Relaxed structures from a DFT study of N at the coincidence interface of Cu(111) with two sheets of graphene

They can include metastable forms and reference structures, such as a clean host or a free molecule. Learned potentials proposed many of the starting structures, and made any amorphous part.

A periodic cell (C52Cu84N), relaxed in r2SCAN+rVV10 with the first 38 atoms held:
137
Lattice="7.5521 4.3602 0 -7.5521 4.3602 0 0 0 22.0995" pbc="T T T"
C -0.976 0.972 15.995
C 1.734 1.643 15.992
C 3.09 1.979 15.993
C -0.589 2.314 15.988
C 0.766 2.649 15.987
C -2.912 2.985 15.992
C -1.557 3.321 15.987
C 3.477 3.32 15.992
C -5.236 3.655 15.992
C 4.833 3.656 15.995
C -3.881 3.991 15.993
C 1.154 3.991 15.98
C 2.509 4.326 15.987
C -6.204 4.662 15.993
C -1.17 4.662 15.98
C 0.186 4.997 15.978
C 5.22 4.997 15.995
C -3.493 5.333 15.992
C -2.138 5.668 15.987
C 2.897 5.668 15.988
C 4.252 6.003 15.995
C 0.573 6.339 15.98
C 1.929 6.674 15.987
C -1.75 7.01 15.988
C -0.395 7.345 15.987
C -0.008 8.686 15.992
Cu -1.072 1.363 19.25
Cu 5.219 3.543 19.25
Cu 3.962 5.725 19.25
Cu 1.446 1.365 19.251
Cu -4.851 3.544 19.251
Cu -2.331 3.541 19.253
Cu 0.188 3.544 19.256
Cu 2.705 3.545 19.253
Cu -3.59 5.722 19.251
Cu -1.074 5.722 19.256
Cu 1.443 5.726 19.256
Cu 0.183 7.905 19.253
Cu -2.328 2.083 1.219
Cu 0.191 2.087 1.223
Cu 2.705 2.087 1.22
Cu -6.104 4.267 1.222
Cu -3.587 4.266 1.216
Cu -1.069 4.266 1.216
Cu 1.449 4.265 1.223
Cu 3.967 4.267 1.222
Cu 6.482 4.268 1.221
Cu -2.328 6.446 1.215
Cu 0.192 6.448 1.219
Cu 2.706 6.447 1.222
Cu -1.067 1.356 3.27
Cu 1.45 1.355 3.271
Cu -4.844 3.537 3.268
Cu -2.328 3.535 3.259
Cu 0.188 3.537 3.268
Cu 2.708 3.538 3.271
Cu 5.224 3.534 3.266
Cu -3.587 5.717 3.259
Cu -1.068 5.717 3.259
Cu 1.447 5.717 3.271
Cu 3.964 5.718 3.27
Cu 0.189 7.896 3.27
Cu 0.189 0.625 5.323
Cu -3.585 2.806 5.314
Cu -1.075 2.807 5.313
Cu 1.444 2.808 5.315
Cu 3.963 2.8 5.312
Cu -4.844 4.988 5.315
Cu -2.33 4.984 5.298
Cu 0.183 4.988 5.316
Cu 2.704 4.987 5.324
Cu 5.223 4.981 5.311
Cu -1.071 7.16 5.313
Cu 1.448 7.168 5.317
Cu -2.329 2.059 7.351
Cu 0.174 2.084 7.355
Cu 2.695 2.083 7.356
Cu 3.962 4.238 7.35
Cu 6.488 4.239 7.352
Cu -6.089 4.269 7.358
Cu -3.58 4.259 7.355
Cu -1.077 4.26 7.353
Cu 1.435 4.269 7.357
Cu -2.328 6.428 7.351
Cu 0.205 6.446 7.357
Cu 2.722 6.444 7.358
Cu -1.065 1.307 9.38
Cu 1.413 1.369 9.387
Cu -2.331 3.393 9.405
Cu -4.852 3.525 9.396
Cu 0.195 3.527 9.389
Cu 2.675 3.547 9.386
Cu 5.227 3.538 9.379
Cu 1.485 5.726 9.392
Cu 3.96 5.662 9.381
Cu -3.688 5.766 9.411
Cu -0.961 5.776 9.407
Cu 0.226 7.913 9.387
N -2.319 4.968 10.283
C -0.048 0.031 12.699
C 0.34 1.374 12.692
C 1.696 1.708 12.706
C -1.985 2.046 12.736
C -0.629 2.381 12.721
C -4.306 2.716 12.727
C 2.082 3.05 12.702
C 3.438 3.385 12.723
C -5.275 3.722 12.714
C 1.113 4.057 12.705
C 6.148 4.055 12.719
C 3.825 4.727 12.707
C -4.887 5.063 12.748
C 5.18 5.064 12.714
C 1.501 5.399 12.7
C 2.857 5.734 12.696
C 0.531 6.404 12.724
C 0.92 7.746 12.699
C -2.951 3.052 12.783
C -0.243 3.723 12.75
C -2.565 4.392 12.841
C -1.209 4.728 12.823
C -3.534 5.398 12.819
C -0.823 6.068 12.788
C -3.147 6.739 12.785
C -1.791 7.074 12.772
Cu 0.185 0.635 21.279
Cu -3.591 2.812 21.278
Cu -1.074 2.811 21.279
Cu 1.443 2.814 21.277
Cu 3.96 2.813 21.278
Cu -4.85 4.995 21.278
Cu -2.333 4.993 21.276
Cu 0.186 4.995 21.282
Cu 2.703 4.994 21.28
Cu 5.22 4.992 21.274
Cu -1.073 7.174 21.279
Cu 1.445 7.176 21.278

A periodic cell (C52Cu83N), relaxed in r2SCAN+rVV10 with the first 38 atoms held:
136
Lattice="7.5521 4.3602 0 -7.5521 4.3602 0 0 0 22.0995" pbc="T T T"
C -0.976 0.972 15.995
C 1.734 1.643 15.992
C 3.09 1.979 15.993
C -0.589 2.314 15.988
C 0.766 2.649 15.987
C -2.912 2.985 15.992
C -1.557 3.321 15.987
C 3.477 3.32 15.992
C -5.236 3.655 15.992
C 4.833 3.656 15.995
C -3.881 3.991 15.993
C 1.154 3.991 15.98
C 2.509 4.326 15.987
C -6.204 4.662 15.993
C -1.17 4.662 15.98
C 0.186 4.997 15.978
C 5.22 4.997 15.995
C -3.493 5.333 15.992
C -2.138 5.668 15.987
C 2.897 5.668 15.988
C 4.252 6.003 15.995
C 0.573 6.339 15.98
C 1.929 6.674 15.987
C -1.75 7.01 15.988
C -0.395 7.345 15.987
C -0.008 8.686 15.992
Cu -1.072 1.363 19.25
Cu 5.219 3.543 19.25
Cu 3.962 5.725 19.25
Cu 1.446 1.365 19.251
Cu -4.851 3.544 19.251
Cu -2.331 3.541 19.253
Cu 0.188 3.544 19.256
Cu 2.705 3.545 19.253
Cu -3.59 5.722 19.251
Cu -1.074 5.722 19.256
Cu 1.443 5.726 19.256
Cu 0.183 7.905 19.253
Cu -2.325 2.094 1.239
Cu 0.192 2.094 1.237
Cu 2.712 2.093 1.233
Cu -6.1 4.274 1.236
Cu -3.582 4.271 1.236
Cu -1.067 4.274 1.241
Cu 1.453 4.276 1.239
Cu 3.971 4.273 1.236
Cu 6.488 4.274 1.237
Cu -2.32 6.455 1.236
Cu 0.193 6.455 1.242
Cu 2.711 6.454 1.237
Cu -1.063 1.37 3.295
Cu 1.456 1.369 3.289
Cu -4.837 3.547 3.291
Cu -2.319 3.546 3.299
Cu 0.197 3.55 3.292
Cu 2.714 3.548 3.288
Cu 5.234 3.55 3.29
Cu -3.576 5.727 3.281
Cu -1.059 5.73 3.299
Cu 1.455 5.731 3.295
Cu 3.971 5.726 3.293
Cu 0.197 7.915 3.296
Cu -3.581 2.813 5.345
Cu 1.459 2.822 5.342
Cu 3.979 2.82 5.336
Cu -4.831 5 5.335
Cu -2.316 5.001 5.345
Cu 5.229 5.001 5.346
Cu -1.054 7.188 5.347
Cu 1.454 7.188 5.349
Cu 0.201 0.66 5.36
Cu -1.055 2.82 5.359
Cu 0.204 5 5.358
Cu 2.704 4.992 5.358
Cu -2.311 2.102 7.39
Cu 0.201 2.136 7.441
Cu 2.747 2.078 7.362
Cu -6.082 4.273 7.389
Cu -3.578 4.266 7.388
Cu -1.076 4.29 7.408
Cu 1.436 4.259 7.434
Cu 3.991 4.27 7.385
Cu 6.518 4.298 7.391
Cu 0.199 6.449 7.395
Cu 2.71 6.428 7.392
Cu -2.309 6.462 7.39
N 1.031 3.089 9.031
Cu -1.047 1.369 9.43
Cu -4.829 3.507 9.433
Cu -2.339 3.542 9.407
Cu 5.279 3.558 9.43
Cu -3.537 5.701 9.432
Cu -1.065 5.746 9.413
Cu 1.463 5.702 9.435
Cu 4.012 5.713 9.419
Cu 0.233 7.884 9.425
Cu 1.513 1.3 9.45
Cu 2.825 3.533 9.452
C -0.692 2.331 12.645
C -0.304 3.672 12.633
C 1.051 4.007 12.639
C -1.272 4.678 12.643
C 1.438 5.349 12.649
C 0.276 1.324 12.653
C 1.632 1.66 12.655
C -2.048 1.995 12.671
C -4.371 2.666 12.68
C -3.016 3.002 12.675
C 2.019 3.002 12.654
C 3.374 3.337 12.675
C -5.339 3.672 12.674
C 6.085 4.007 12.682
C -2.628 4.343 12.662
C 7.441 4.342 12.67
C 3.762 4.679 12.686
C -4.952 5.014 12.669
C 5.117 5.014 12.688
C -3.597 5.349 12.669
C 2.794 5.685 12.675
C -0.886 6.02 12.654
C 0.47 6.356 12.657
C -3.21 6.691 12.675
C -1.854 7.026 12.676
C 0.857 7.697 12.671
Cu 0.188 0.639 21.286
Cu -3.59 2.816 21.284
Cu -1.073 2.818 21.289
Cu 1.446 2.818 21.29
Cu 3.965 2.818 21.286
Cu -4.847 4.996 21.286
Cu -2.331 4.997 21.288
Cu 0.186 4.998 21.292
Cu 2.705 4.998 21.287
Cu 5.223 4.999 21.286
Cu -1.07 7.179 21.286
Cu 1.445 7.178 21.29

A periodic cell (C52Cu84N), relaxed in r2SCAN+rVV10 with the first 38 atoms held:
137
Lattice="7.5521 4.3602 0 -7.5521 4.3602 0 0 0 22.0995" pbc="T T T"
C -0.976 0.972 15.995
C 1.734 1.643 15.992
C 3.09 1.979 15.993
C -0.589 2.314 15.988
C 0.766 2.649 15.987
C -2.912 2.985 15.992
C -1.557 3.321 15.987
C 3.477 3.32 15.992
C -5.236 3.655 15.992
C 4.833 3.656 15.995
C -3.881 3.991 15.993
C 1.154 3.991 15.98
C 2.509 4.326 15.987
C -6.204 4.662 15.993
C -1.17 4.662 15.98
C 0.186 4.997 15.978
C 5.22 4.997 15.995
C -3.493 5.333 15.992
C -2.138 5.668 15.987
C 2.897 5.668 15.988
C 4.252 6.003 15.995
C 0.573 6.339 15.98
C 1.929 6.674 15.987
C -1.75 7.01 15.988
C -0.395 7.345 15.987
C -0.008 8.686 15.992
Cu -1.072 1.363 19.25
Cu 5.219 3.543 19.25
Cu 3.962 5.725 19.25
Cu 1.446 1.365 19.251
Cu -4.851 3.544 19.251
Cu -2.331 3.541 19.253
Cu 0.188 3.544 19.256
Cu 2.705 3.545 19.253
Cu -3.59 5.722 19.251
Cu -1.074 5.722 19.256
Cu 1.443 5.726 19.256
Cu 0.183 7.905 19.253
Cu -2.33 2.094 1.236
Cu 0.189 2.095 1.238
Cu 2.706 2.093 1.239
Cu -6.105 4.273 1.239
Cu -3.588 4.273 1.24
Cu -1.071 4.274 1.239
Cu 1.447 4.274 1.239
Cu 3.963 4.273 1.237
Cu 6.481 4.273 1.236
Cu -2.33 6.452 1.24
Cu 0.187 6.455 1.24
Cu 2.703 6.455 1.24
Cu -1.071 1.368 3.29
Cu 1.446 1.367 3.296
Cu -4.848 3.55 3.297
Cu -2.331 3.548 3.296
Cu 0.187 3.547 3.296
Cu 2.703 3.546 3.297
Cu 5.221 3.546 3.29
Cu -3.591 5.728 3.297
Cu -1.07 5.726 3.297
Cu 1.445 5.727 3.297
Cu 3.961 5.728 3.29
Cu 0.187 7.907 3.296
Cu -3.591 2.819 5.349
Cu -1.074 2.818 5.349
Cu 2.704 5.002 5.349
Cu 5.219 5.001 5.339
Cu -1.077 7.182 5.348
Cu 0.183 0.64 5.351
Cu 1.44 2.817 5.358
Cu 3.961 2.821 5.351
Cu -4.85 5.001 5.36
Cu -2.333 5.005 5.357
Cu 0.185 5 5.358
Cu 1.448 7.18 5.356
Cu -2.33 2.086 7.402
Cu 0.179 2.091 7.418
Cu 2.713 2.1 7.399
Cu -6.116 4.282 7.399
Cu -3.591 4.266 7.399
Cu -1.073 4.266 7.394
Cu 1.454 4.281 7.393
Cu 3.97 4.282 7.404
Cu 6.47 4.28 7.403
Cu -2.333 6.467 7.421
Cu 0.177 6.462 7.392
Cu 2.711 6.452 7.418
Cu 1.47 1.38 9.438
Cu 2.688 3.542 9.425
Cu -4.87 3.567 9.437
Cu -2.331 3.566 9.425
Cu 0.204 3.568 9.428
Cu -3.595 5.704 9.438
Cu -1.067 5.706 9.428
Cu 1.419 5.736 9.427
Cu 0.199 7.901 9.424
Cu -0.997 1.408 9.486
Cu 5.214 3.471 9.493
Cu 3.891 5.776 9.486
N 5.221 5.013 10.597
C 5.214 5.018 12.153
C 0.373 1.331 12.618
C -1.949 2.014 12.553
C -0.605 2.337 12.643
C -4.278 2.671 12.613
C -2.912 3.005 12.625
C 3.468 3.349 12.628
C 6.191 4.003 12.559
C 3.844 4.679 12.553
C 2.893 5.681 12.64
C -3.113 6.694 12.617
C -1.753 7.038 12.646
C -0.021 8.703 12.631
C 1.723 1.663 12.668
C 2.113 3.008 12.696
C -5.24 3.674 12.666
C -0.213 3.678 12.729
C 1.145 4.011 12.732
C -2.531 4.349 12.695
C -1.178 4.685 12.733
C -4.857 5.019 12.666
C -3.5 5.359 12.668
C 1.536 5.351 12.728
C -0.788 6.029 12.731
C 0.567 6.36 12.732
C 0.952 7.7 12.696
Cu 0.184 0.639 21.288
Cu -3.594 2.817 21.287
Cu -1.074 2.816 21.288
Cu 1.445 2.818 21.288
Cu 3.962 2.816 21.287
Cu -4.851 4.997 21.288
Cu -2.334 4.995 21.287
Cu 0.184 4.997 21.291
Cu 2.702 4.998 21.288
Cu 5.219 4.997 21.286
Cu -1.076 7.177 21.288
Cu 1.441 7.179 21.287

A periodic cell (C52Cu84N), relaxed in r2SCAN+rVV10 with the first 38 atoms held:
137
Lattice="7.5521 4.3602 0 -7.5521 4.3602 0 0 0 22.0995" pbc="T T T"
C -0.976 0.972 15.995
C 1.734 1.643 15.992
C 3.09 1.979 15.993
C -0.589 2.314 15.988
C 0.766 2.649 15.987
C -2.912 2.985 15.992
C -1.557 3.321 15.987
C 3.477 3.32 15.992
C -5.236 3.655 15.992
C 4.833 3.656 15.995
C -3.881 3.991 15.993
C 1.154 3.991 15.98
C 2.509 4.326 15.987
C -6.204 4.662 15.993
C -1.17 4.662 15.98
C 0.186 4.997 15.978
C 5.22 4.997 15.995
C -3.493 5.333 15.992
C -2.138 5.668 15.987
C 2.897 5.668 15.988
C 4.252 6.003 15.995
C 0.573 6.339 15.98
C 1.929 6.674 15.987
C -1.75 7.01 15.988
C -0.395 7.345 15.987
C -0.008 8.686 15.992
Cu -1.072 1.363 19.25
Cu 5.219 3.543 19.25
Cu 3.962 5.725 19.25
Cu 1.446 1.365 19.251
Cu -4.851 3.544 19.251
Cu -2.331 3.541 19.253
Cu 0.188 3.544 19.256
Cu 2.705 3.545 19.253
Cu -3.59 5.722 19.251
Cu -1.074 5.722 19.256
Cu 1.443 5.726 19.256
Cu 0.183 7.905 19.253
Cu -2.329 2.093 1.237
Cu 0.188 2.094 1.238
Cu 2.707 2.093 1.236
Cu -6.105 4.273 1.237
Cu -3.587 4.271 1.236
Cu -1.069 4.272 1.238
Cu 1.449 4.272 1.239
Cu 3.966 4.273 1.236
Cu 6.483 4.274 1.236
Cu -2.326 6.453 1.236
Cu 0.19 6.453 1.238
Cu 2.706 6.451 1.238
Cu -1.07 1.365 3.293
Cu 1.447 1.367 3.289
Cu -4.846 3.544 3.288
Cu -2.327 3.544 3.293
Cu 0.189 3.548 3.295
Cu 2.707 3.547 3.294
Cu 5.224 3.546 3.292
Cu -3.586 5.726 3.288
Cu -1.069 5.726 3.294
Cu 1.446 5.726 3.295
Cu 3.967 5.725 3.293
Cu 0.187 7.906 3.294
Cu 0.19 0.639 5.346
Cu -3.589 2.82 5.344
Cu 1.448 2.818 5.345
Cu 3.964 2.817 5.346
Cu -4.846 4.999 5.338
Cu -2.33 4.998 5.346
Cu 1.448 7.18 5.346
Cu -1.065 2.816 5.353
Cu 0.189 4.999 5.357
Cu 2.706 5.004 5.353
Cu 5.224 4.998 5.353
Cu -1.075 7.176 5.354
Cu -2.336 2.1 7.389
Cu 0.203 2.088 7.416
Cu 2.707 2.083 7.399
Cu -6.093 4.278 7.402
Cu -3.593 4.278 7.399
Cu -1.076 4.277 7.393
Cu 1.452 4.263 7.393
Cu 3.966 4.262 7.389
Cu 6.495 4.278 7.389
Cu -2.335 6.447 7.413
Cu 0.199 6.46 7.393
Cu 2.707 6.466 7.415
Cu -1.093 1.377 9.419
Cu -2.315 3.54 9.429
Cu 0.173 3.564 9.428
Cu 2.71 3.559 9.428
Cu 5.25 3.564 9.418
Cu -1.04 5.735 9.426
Cu 1.445 5.702 9.427
Cu 3.971 5.699 9.418
Cu 0.18 7.901 9.429
Cu 1.381 1.4 9.491
Cu -4.838 3.47 9.491
Cu -3.514 5.772 9.483
N -4.833 5.005 10.606
C -4.828 5.005 12.157
C 0.406 1.32 12.646
C 1.746 1.661 12.56
C -4.254 2.659 12.645
C -2.888 2.992 12.635
C 2.138 2.987 12.65
C 3.499 3.331 12.636
C -5.218 3.649 12.559
C -2.506 4.342 12.647
C -3.458 5.344 12.558
C -3.083 6.675 12.645
C 0.989 7.686 12.65
C 0.011 8.692 12.637
C -1.926 1.989 12.696
C -0.566 2.323 12.715
C -0.181 3.664 12.738
C 1.173 3.996 12.736
C 6.214 4 12.698
C -1.149 4.673 12.734
C 3.886 4.665 12.697
C 5.242 5.005 12.703
C 1.563 5.339 12.739
C 2.916 5.677 12.716
C -0.76 6.012 12.739
C 0.598 6.346 12.735
C -1.729 7.015 12.716
Cu 0.185 0.638 21.286
Cu -3.593 2.815 21.286
Cu -1.075 2.816 21.286
Cu 1.443 2.816 21.288
Cu 3.962 2.816 21.287
Cu -4.85 4.997 21.287
Cu -2.333 4.997 21.288
Cu 0.185 4.997 21.29
Cu 2.702 4.996 21.286
Cu 5.22 4.997 21.285
Cu -1.073 7.178 21.287
Cu 1.444 7.178 21.288

A periodic cell (C52Cu84N), relaxed in r2SCAN+rVV10 with the first 38 atoms held:
137
Lattice="7.5521 4.3602 0 -7.5521 4.3602 0 0 0 22.0995" pbc="T T T"
C -0.976 0.972 15.995
C 1.734 1.643 15.992
C 3.09 1.979 15.993
C -0.589 2.314 15.988
C 0.766 2.649 15.987
C -2.912 2.985 15.992
C -1.557 3.321 15.987
C 3.477 3.32 15.992
C -5.236 3.655 15.992
C 4.833 3.656 15.995
C -3.881 3.991 15.993
C 1.154 3.991 15.98
C 2.509 4.326 15.987
C -6.204 4.662 15.993
C -1.17 4.662 15.98
C 0.186 4.997 15.978
C 5.22 4.997 15.995
C -3.493 5.333 15.992
C -2.138 5.668 15.987
C 2.897 5.668 15.988
C 4.252 6.003 15.995
C 0.573 6.339 15.98
C 1.929 6.674 15.987
C -1.75 7.01 15.988
C -0.395 7.345 15.987
C -0.008 8.686 15.992
Cu -1.072 1.363 19.25
Cu 5.219 3.543 19.25
Cu 3.962 5.725 19.25
Cu 1.446 1.365 19.251
Cu -4.851 3.544 19.251
Cu -2.331 3.541 19.253
Cu 0.188 3.544 19.256
Cu 2.705 3.545 19.253
Cu -3.59 5.722 19.251
Cu -1.074 5.722 19.256
Cu 1.443 5.726 19.256
Cu 0.183 7.905 19.253
Cu -2.297 2.062 1.236
Cu 0.222 2.061 1.236
Cu 2.74 2.061 1.238
Cu -6.073 4.243 1.238
Cu -3.557 4.242 1.24
Cu -1.038 4.241 1.236
Cu 1.482 4.243 1.237
Cu 3.998 4.242 1.237
Cu 6.514 4.24 1.237
Cu -2.296 6.421 1.238
Cu 0.22 6.422 1.238
Cu 2.738 6.423 1.238
Cu -1.022 1.318 3.287
Cu 1.498 1.319 3.296
Cu -4.799 3.499 3.297
Cu -2.282 3.5 3.29
Cu 0.239 3.499 3.288
Cu 2.755 3.5 3.294
Cu 5.27 3.501 3.294
Cu -3.539 5.682 3.297
Cu -1.024 5.679 3.293
Cu 1.495 5.68 3.295
Cu 4.011 5.681 3.294
Cu 0.238 7.858 3.293
Cu 0.251 0.577 5.342
Cu -1.007 2.757 5.336
Cu 1.511 2.757 5.348
Cu 0.25 4.933 5.345
Cu 5.285 4.939 5.345
Cu -1.009 7.118 5.348
Cu -3.524 2.76 5.35
Cu 4.027 2.758 5.358
Cu -4.776 4.935 5.361
Cu -2.266 4.934 5.351
Cu 2.765 4.936 5.354
Cu 1.509 7.117 5.356
Cu -2.241 2.024 7.402
Cu 0.261 2.019 7.392
Cu 2.779 2.022 7.402
Cu -6.032 4.204 7.394
Cu -3.49 4.187 7.434
Cu -0.99 4.185 7.404
Cu 1.523 4.194 7.41
Cu 4.053 4.203 7.394
Cu 6.559 4.198 7.401
Cu -2.251 6.365 7.394
Cu 0.267 6.365 7.387
Cu 2.794 6.385 7.39
Cu 1.549 1.274 9.428
Cu 5.306 3.426 9.427
Cu -4.772 3.467 9.432
Cu 2.826 3.469 9.436
Cu -3.513 5.647 9.44
Cu 4.038 5.634 9.419
Cu -0.979 5.656 9.419
Cu 1.558 5.66 9.423
Cu 0.29 7.789 9.419
Cu -0.989 1.171 9.452
Cu -2.276 3.486 9.529
Cu 0.363 3.504 9.468
N -0.904 2.666 10.588
C -0.84 2.6 12.142
C 0.148 1.576 12.503
C -0.242 0.25 12.603
C 1.489 1.914 12.582
C -2.199 2.251 12.565
C 1.884 3.263 12.589
C -0.439 3.947 12.56
C 0.905 4.268 12.634
C 5.949 4.265 12.596
C -2.767 4.602 12.623
C -1.402 4.937 12.637
C 4.979 5.281 12.626
C 4.207 2.59 12.652
C -4.507 2.922 12.729
C -3.15 3.253 12.655
C 3.233 3.594 12.651
C -5.475 3.932 12.711
C 3.624 4.939 12.693
C -5.09 5.272 12.666
C -3.73 5.606 12.655
C 1.297 5.609 12.722
C 2.655 5.942 12.73
C -1.02 6.281 12.688
C 0.333 6.617 12.719
C -1.99 7.291 12.655
C 0.723 7.961 12.701
Cu 0.2 0.621 21.286
Cu -3.576 2.802 21.287
Cu -1.058 2.8 21.287
Cu 1.461 2.802 21.288
Cu 3.977 2.801 21.287
Cu -4.835 4.982 21.285
Cu -2.319 4.98 21.289
Cu 0.201 4.981 21.29
Cu 2.72 4.982 21.286
Cu 5.236 4.981 21.285
Cu -1.059 7.16 21.286
Cu 1.459 7.163 21.289

A periodic cell (C52Cu84N), relaxed in r2SCAN+rVV10 with the first 38 atoms held:
137
Lattice="7.5521 4.3602 0 -7.5521 4.3602 0 0 0 22.0995" pbc="T T T"
C -0.976 0.972 15.995
C 1.734 1.643 15.992
C 3.09 1.979 15.993
C -0.589 2.314 15.988
C 0.766 2.649 15.987
C -2.912 2.985 15.992
C -1.557 3.321 15.987
C 3.477 3.32 15.992
C -5.236 3.655 15.992
C 4.833 3.656 15.995
C -3.881 3.991 15.993
C 1.154 3.991 15.98
C 2.509 4.326 15.987
C -6.204 4.662 15.993
C -1.17 4.662 15.98
C 0.186 4.997 15.978
C 5.22 4.997 15.995
C -3.493 5.333 15.992
C -2.138 5.668 15.987
C 2.897 5.668 15.988
C 4.252 6.003 15.995
C 0.573 6.339 15.98
C 1.929 6.674 15.987
C -1.75 7.01 15.988
C -0.395 7.345 15.987
C -0.008 8.686 15.992
Cu -1.072 1.363 19.25
Cu 5.219 3.543 19.25
Cu 3.962 5.725 19.25
Cu 1.446 1.365 19.251
Cu -4.851 3.544 19.251
Cu -2.331 3.541 19.253
Cu 0.188 3.544 19.256
Cu 2.705 3.545 19.253
Cu -3.59 5.722 19.251
Cu -1.074 5.722 19.256
Cu 1.443 5.726 19.256
Cu 0.183 7.905 19.253
Cu -2.333 2.089 1.22
Cu 0.186 2.09 1.22
Cu 2.704 2.09 1.224
Cu -6.108 4.271 1.22
Cu -3.591 4.269 1.224
Cu -1.074 4.269 1.227
Cu 1.444 4.271 1.225
Cu 3.962 4.27 1.219
Cu 6.479 4.271 1.221
Cu 2.702 6.45 1.226
Cu -2.331 6.45 1.22
Cu 0.184 6.451 1.221
Cu -1.075 1.362 3.269
Cu 1.442 1.362 3.273
Cu -4.853 3.544 3.271
Cu -2.335 3.54 3.27
Cu 0.184 3.54 3.271
Cu 2.704 3.543 3.269
Cu 5.219 3.542 3.268
Cu -3.59 5.723 3.269
Cu -1.075 5.725 3.273
Cu 1.44 5.722 3.27
Cu 3.962 5.721 3.272
Cu 0.184 7.903 3.269
Cu 0.178 0.632 5.326
Cu -3.597 2.811 5.318
Cu -1.078 2.811 5.318
Cu 1.44 2.814 5.32
Cu 3.956 2.812 5.314
Cu -4.854 4.993 5.319
Cu -2.336 4.989 5.316
Cu 0.179 4.993 5.318
Cu 2.695 4.995 5.315
Cu 5.218 4.992 5.322
Cu -1.078 7.177 5.323
Cu 1.437 7.175 5.318
Cu -3.594 4.263 7.348
Cu -2.333 2.089 7.362
Cu 0.179 2.093 7.364
Cu 2.695 2.084 7.36
Cu -6.108 4.262 7.364
Cu -1.078 4.274 7.361
Cu 1.438 4.27 7.35
Cu 3.949 4.261 7.354
Cu 6.472 4.266 7.383
Cu -2.345 6.442 7.356
Cu 0.185 6.448 7.362
Cu 2.703 6.443 7.36
Cu 1.445 1.363 9.393
Cu -4.81 3.513 9.387
Cu 2.645 3.516 9.387
Cu 5.061 3.451 9.43
Cu -2.339 3.587 9.385
Cu 0.18 3.593 9.388
Cu -3.64 5.684 9.386
Cu -1.079 5.721 9.394
Cu 1.48 5.695 9.388
Cu 3.956 5.716 9.39
Cu 0.315 7.831 9.449
Cu -1.068 1.513 9.452
N 6.448 4.253 10.245
C 1.77 1.78 12.71
C -0.553 2.45 12.735
C -4.233 2.787 12.705
C -2.876 3.121 12.709
C 2.159 3.122 12.688
C 3.514 3.458 12.714
C -5.201 3.793 12.714
C -0.166 3.792 12.692
C 1.19 4.129 12.682
C -2.489 4.463 12.697
C -1.134 4.8 12.699
C 3.903 4.8 12.739
C -4.813 5.135 12.703
C -3.457 5.471 12.699
C 1.577 5.471 12.688
C 2.933 5.806 12.704
C -0.748 6.142 12.735
C 0.609 6.478 12.725
C -3.068 6.812 12.735
C 0.029 0.104 12.816
C 0.415 1.443 12.762
C -1.909 2.114 12.755
C 6.225 4.128 12.827
C 5.256 5.135 12.8
C -1.715 7.147 12.788
C 0.995 7.819 12.761
Cu 0.183 0.636 21.277
Cu -3.596 2.815 21.279
Cu -1.076 2.815 21.28
Cu 1.444 2.815 21.281
Cu 3.96 2.815 21.279
Cu -4.851 4.997 21.28
Cu -2.335 4.994 21.28
Cu 0.183 4.994 21.283
Cu 2.7 4.996 21.28
Cu 5.218 4.995 21.276
Cu -1.076 7.176 21.279
Cu 1.441 7.176 21.28
